Relaxed point defects in Sb2O3 (Fd-3m)

Each is one defect in a periodic cell, named by the atoms that it adds and removes. Nearby atoms may have rearranged, and its site needn't be the most stable one. Unless it was free, the lattice is the bulk crystal's, which may come from another functional.

F in place of one O atom (FO47Sb32, charge -1), loosely relaxed in r2SCAN+rVV10:
80
Lattice="0 11.0953 0 -11.0953 0 0 0 0 11.0953" pbc="T T T"
O -2.153 0 0.002
O -0.097 2.111 0.028
O -3.462 5.549 0
O -7.642 5.553 0
O -5.557 3.516 0.067
O -2.797 8.343 0.68
O -8.244 2.732 0.753
Sb -9.818 10.065 1.027
Sb -1.38 1.307 1.31
Sb -4.265 4.327 1.344
Sb -6.849 6.878 1.257
Sb -9.558 4.034 1.477
Sb -1.49 7.062 1.459
Sb -4.077 9.643 1.452
Sb -6.806 1.574 1.559
O -0.092 0.025 2.104
O -5.552 5.63 2.099
O -8.242 0.757 2.718
O -2.811 6.271 2.738
O -4.891 8.357 2.738
O -10.372 2.789 2.793
O -8.325 4.888 2.79
O -0.727 8.289 2.806
O -2.796 10.413 2.753
O -6.164 2.929 2.924
O -5.548 0.064 3.509
O -0.039 5.546 3.457
Sb -9.553 1.468 4.029
Sb -4.102 7.064 4.032
Sb -1.49 9.635 4.034
Sb -7.081 4.154 4.157
Sb -9.864 6.853 4.243
Sb -6.849 9.839 4.215
Sb -4.26 1.346 4.323
Sb -1.309 4.257 4.264
O -2.811 8.356 4.827
O -8.323 2.782 4.889
O -7.64 0.001 5.541
O -3.466 0.001 5.55
O -9.107 5.546 5.549
O -5.552 9 5.465
O -5.551 2.094 5.629
O -0.041 3.45 5.551
O -2.101 5.546 5.551
O -0.039 7.639 5.55
O -8.324 8.307 6.202
O -2.812 2.736 6.271
Sb -1.309 6.833 6.84
Sb -4.266 9.75 6.774
Sb -6.854 1.254 6.875
Sb -9.866 4.24 6.854
Sb -7.083 6.94 6.939
Sb -1.494 1.456 7.065
Sb -4.101 4.027 7.07
Sb -9.556 9.617 7.063
O -0.041 5.543 7.644
O -5.558 11.029 7.586
O -6.165 8.17 8.167
O -2.804 0.678 8.345
O -0.731 2.799 8.295
O -8.324 6.209 8.312
O -10.372 8.302 8.305
O -4.895 2.736 8.363
O -2.81 4.822 8.361
O -8.245 10.339 8.365
O -5.55 5.468 9
O -0.098 11.068 8.985
Sb -6.808 9.532 9.523
Sb -4.082 1.45 9.649
Sb -1.491 4.03 9.64
Sb -9.555 7.065 9.627
Sb -4.259 6.773 9.748
Sb -6.854 4.223 9.841
Sb -1.383 9.788 9.789
Sb -9.823 1.042 10.053
O -8.244 8.375 10.342
O -2.802 2.753 10.421
F -7.541 0.046 11.046
O -5.55 7.58 11.031
O -0.094 8.99 11.068

F in place of one O atom (FO47Sb32, atomic moments summing to 0.6 μB), loosely relaxed in r2SCAN+rVV10:
80
Lattice="0 11.0953 0 -11.0953 0 0 0 0 11.0953" pbc="T T T"
O -0.043 2.075 0.044
O -7.631 5.556 -0.001
O -2.122 11.093 0.003
O -5.548 3.501 0.062
O -8.275 2.76 0.742
O -2.763 8.349 0.673
Sb -9.85 9.932 1.162
Sb -1.375 1.303 1.312
Sb -4.256 4.315 1.338
Sb -6.837 6.876 1.255
Sb -6.876 1.561 1.542
Sb -9.579 4.059 1.496
Sb -1.485 7.044 1.472
Sb -4.058 9.64 1.453
O -0.053 0.029 2.091
O -5.543 5.621 2.094
O -8.276 0.749 2.736
O -4.869 8.356 2.738
O -2.763 10.419 2.745
O -10.387 2.789 2.795
O -8.326 4.89 2.798
O -2.799 6.274 2.751
O -0.684 8.33 2.765
O -6.198 2.886 2.881
O -5.541 0.061 3.49
O -0.033 5.554 3.463
Sb -4.102 7.058 4.037
Sb -9.573 1.483 4.054
Sb -7.067 4.137 4.139
Sb -1.485 9.622 4.051
Sb -9.839 6.846 4.25
Sb -6.836 9.842 4.217
Sb -4.252 1.341 4.308
Sb -1.306 4.256 4.265
O -2.799 8.344 4.823
O -8.324 2.789 4.888
O -7.627 0.002 5.539
O -3.459 0.002 5.549
O -0.033 7.633 5.542
O -5.542 9.004 5.474
O -5.54 2.091 5.618
O -0.036 3.454 5.564
O -9.075 5.546 5.55
O -2.096 5.546 5.551
O -8.326 8.299 6.203
O -2.796 2.749 6.278
Sb -9.841 4.246 6.849
Sb -1.307 6.832 6.841
Sb -4.257 9.757 6.785
Sb -6.841 1.252 6.87
Sb -1.486 1.469 7.047
Sb -7.068 6.958 6.958
Sb -9.579 9.599 7.037
Sb -4.101 4.033 7.064
O -0.036 5.531 7.641
O -5.548 11.033 7.601
O -6.198 8.213 8.21
O -0.682 2.751 8.345
O -2.795 4.815 8.348
O -8.325 6.21 8.305
O -10.387 8.3 8.305
O -8.275 10.35 8.337
O -2.765 0.673 8.354
O -4.869 2.736 8.362
O -5.541 5.478 9.002
O -0.043 11.053 9.019
Sb -6.878 9.549 9.536
Sb -4.06 1.452 9.647
Sb -1.485 4.049 9.627
Sb -9.575 7.041 9.612
Sb -6.841 4.229 9.843
Sb -4.252 6.787 9.754
Sb -1.375 9.784 9.791
Sb -9.849 1.192 9.903
O -2.764 2.744 10.427
O -8.278 8.357 10.35
F -8.001 0.055 11.039
O -5.542 7.599 11.034
O -3.457 5.549 11.093
O -0.054 9.005 11.064
